Relaxed structures: I41/a CaWO4(001) on Pnna GeAsSe(001)

2 cells of CaWO4(001) on 1 of GeAsSe(001), with [100] along [100]; the film is strained by −2.4% and −2.5% in the plane and +2.3% along its normal. The learned potential PET-MAD placed the film on the substrate, for up to three pairs of terminations. DFT then relaxed up to 6 Å on each side of the interface, with the rest of the substrate held and the rest of the film rigid, and the same atoms of each slab alone.

The interface (16 As, 14 Ca, 16 Ge, 56 O, 16 Se and 14 W atoms), relaxed in r2SCAN+rVV10:
132
Lattice="5.0911 0 0 0 10.1889 0 0 0 56" pbc="T T F"
Se 4.739 1.583 6.687
Se 2.9 8.609 6.685
As 2.148 4.232 6.963
As 0.402 5.965 6.961
Ge 3.823 0 8.169
Ge 1.03 2.556 8.361
Ge 1.521 7.64 8.363
Ge 3.821 5.096 8.565
As 2.145 0.879 9.761
As 0.406 9.315 9.767
Se 4.718 3.491 10.041
Se 2.925 6.698 10.04
Se 2.181 3.502 12.664
Se 0.365 6.687 12.664
As 4.691 0.873 12.899
As 2.945 9.316 12.899
Ge 1.273 5.094 14.149
Ge 3.595 2.547 14.325
Ge 4.041 7.642 14.325
Ge 1.273 0 14.501
As 4.691 4.222 15.752
As 2.945 5.967 15.752
Se 2.181 1.592 15.986
Se 0.365 8.597 15.986
Se 4.726 1.592 18.585
Se 2.91 8.597 18.585
As 2.146 4.222 18.82
As 0.4 5.967 18.82
Ge 3.818 0 20.071
Ge 1.05 2.547 20.247
Ge 1.496 7.642 20.247
Ge 3.818 5.094 20.422
As 2.146 0.873 21.673
As 0.4 9.316 21.673
Se 4.726 3.502 21.908
Se 2.91 6.687 21.908
Se 2.18 3.5 24.512
Se 0.369 6.718 24.511
As 4.705 0.871 24.836
As 2.935 9.346 24.836
Ge 1.274 5.109 25.983
Ge 3.598 2.586 26.19
Ge 4.043 7.632 26.19
Ge 1.274 0.014 26.461
As 4.704 4.244 27.593
As 2.936 5.973 27.593
Se 2.184 1.665 27.874
Se 0.365 8.553 27.875
O 4.957 0.909 30.109
O 2.677 9.315 30.109
O 2.693 4.234 30.153
O 4.94 5.99 30.153
W 3.817 0.017 31.116
Ca 1.271 2.555 31.078
Ca 1.273 7.667 31.078
W 3.817 5.111 31.194
O 2.906 1.273 32.044
O 4.729 8.949 32.042
O 4.75 3.844 32.081
O 2.885 6.378 32.083
O 0.407 1.265 32.925
O 2.166 3.877 32.921
O 0.378 6.346 32.921
O 2.138 8.958 32.926
W 1.272 0.017 33.875
Ca 3.82 2.554 33.928
W 1.272 5.112 33.869
Ca 3.816 7.668 33.928
O 2.498 0.811 34.892
O 0.055 4.311 34.889
O 2.487 5.912 34.892
O 0.043 9.412 34.889
O 0.015 1.796 35.807
O 2.529 3.332 35.806
O 0.015 6.891 35.807
O 2.529 8.426 35.806
Ca 3.818 0.018 36.792
W 1.273 2.564 36.81
Ca 3.818 5.113 36.792
W 1.273 7.659 36.81
O 2.1 1.333 37.804
O 0.456 3.808 37.795
O 2.1 6.427 37.804
O 0.456 8.902 37.795
O 4.646 1.335 38.663
O 3.001 3.806 38.671
O 4.646 6.429 38.663
O 3.001 8.901 38.671
Ca 1.272 0.018 39.675
W 3.818 2.564 39.657
Ca 1.272 5.113 39.675
W 3.818 7.659 39.657
O 2.561 1.794 40.66
O 5.072 3.335 40.662
O 2.561 6.888 40.66
O 5.072 8.43 40.662
O 5.075 0.785 41.564
O 2.561 4.343 41.565
O 5.075 5.879 41.564
O 2.561 9.438 41.565
W 3.819 0.017 42.568
Ca 1.272 2.565 42.55
W 3.819 5.111 42.568
Ca 1.272 7.66 42.55
O 3.002 1.26 43.553
O 4.646 3.88 43.562
O 3.002 6.355 43.553
O 4.646 8.975 43.562
O 0.459 1.266 44.459
O 2.096 3.87 44.456
O 0.459 6.361 44.459
O 2.096 8.965 44.456
W 1.274 0.018 45.435
W 1.274 5.112 45.435
Ca 3.818 2.566 45.462
Ca 3.818 7.661 45.462
O 2.511 0.856 46.408
O 0.041 4.268 46.412
O 2.511 5.951 46.408
O 0.041 9.363 46.412
O 5.089 1.686 47.356
O 2.555 3.441 47.367
O 5.089 6.781 47.356
O 2.555 8.535 47.367
Ca 3.821 0.019 48.269
W 1.273 2.563 48.285
Ca 3.821 5.113 48.269
W 1.273 7.658 48.285
O 2.14 1.391 49.276
O 0.399 3.73 49.278
O 2.14 6.485 49.276
O 0.399 8.824 49.278

The strained slab of I41/a CaWO4(001) alone (14 Ca, 56 O and 14 W atoms), relaxed in r2SCAN+rVV10:
84
Lattice="5.0911 0 0 0 10.1889 0 0 0 33.6" pbc="T T F"
O 4.956 0.898 7.221
O 2.671 4.236 7.221
O 4.956 5.993 7.221
O 2.671 9.33 7.221
W 3.815 0.018 8.235
Ca 1.271 2.564 8.215
W 3.815 5.112 8.235
Ca 1.271 7.659 8.215
O 2.909 1.279 9.16
O 4.724 3.849 9.155
O 2.909 6.373 9.16
O 4.724 8.943 9.155
O 0.406 1.264 10.049
O 2.136 3.865 10.05
O 0.406 6.359 10.049
O 2.136 8.959 10.05
W 1.272 0.018 11.001
Ca 3.818 2.564 11.042
W 1.272 5.112 11.001
Ca 3.818 7.659 11.042
O 2.5 0.812 12.014
O 0.043 4.316 12.011
O 2.5 5.907 12.014
O 0.043 9.411 12.011
O 0.016 1.796 12.937
O 2.53 3.332 12.935
O 0.016 6.89 12.937
O 2.53 8.426 12.935
Ca 3.818 0.018 13.922
W 1.274 2.564 13.939
Ca 3.818 5.112 13.922
W 1.274 7.658 13.939
O 2.101 1.333 14.933
O 0.457 3.808 14.925
O 2.101 6.427 14.933
O 0.457 8.902 14.925
O 4.647 1.335 15.793
O 3.001 3.806 15.801
O 4.647 6.429 15.793
O 3.001 8.901 15.801
Ca 1.273 0.018 16.804
W 3.818 2.564 16.787
Ca 1.273 5.113 16.804
W 3.818 7.659 16.787
O 2.562 1.793 17.789
O 5.073 3.335 17.792
O 2.562 6.888 17.789
O 5.073 8.429 17.792
O 5.075 0.785 18.693
O 2.561 4.343 18.695
O 5.075 5.879 18.693
O 2.561 9.438 18.695
W 3.82 0.017 19.697
Ca 1.273 2.565 19.68
W 3.82 5.111 19.697
Ca 1.273 7.66 19.68
O 3.002 1.26 20.682
O 4.647 3.88 20.691
O 3.002 6.355 20.682
O 4.647 8.974 20.691
O 0.459 1.266 21.588
O 2.096 3.87 21.586
O 0.459 6.36 21.588
O 2.096 8.964 21.586
W 1.274 0.018 22.565
Ca 3.819 2.566 22.592
W 1.274 5.112 22.565
Ca 3.819 7.661 22.592
O 2.511 0.856 23.538
O 0.042 4.268 23.542
O 2.511 5.951 23.538
O 0.042 9.363 23.542
O 5.09 1.686 24.486
O 2.555 3.441 24.496
O 5.09 6.781 24.486
O 2.555 8.535 24.496
Ca 3.821 0.019 25.398
W 1.274 2.563 25.414
Ca 3.821 5.113 25.398
W 1.274 7.658 25.414
O 2.14 1.39 26.406
O 0.399 3.73 26.407
O 2.14 6.485 26.406
O 0.399 8.824 26.407
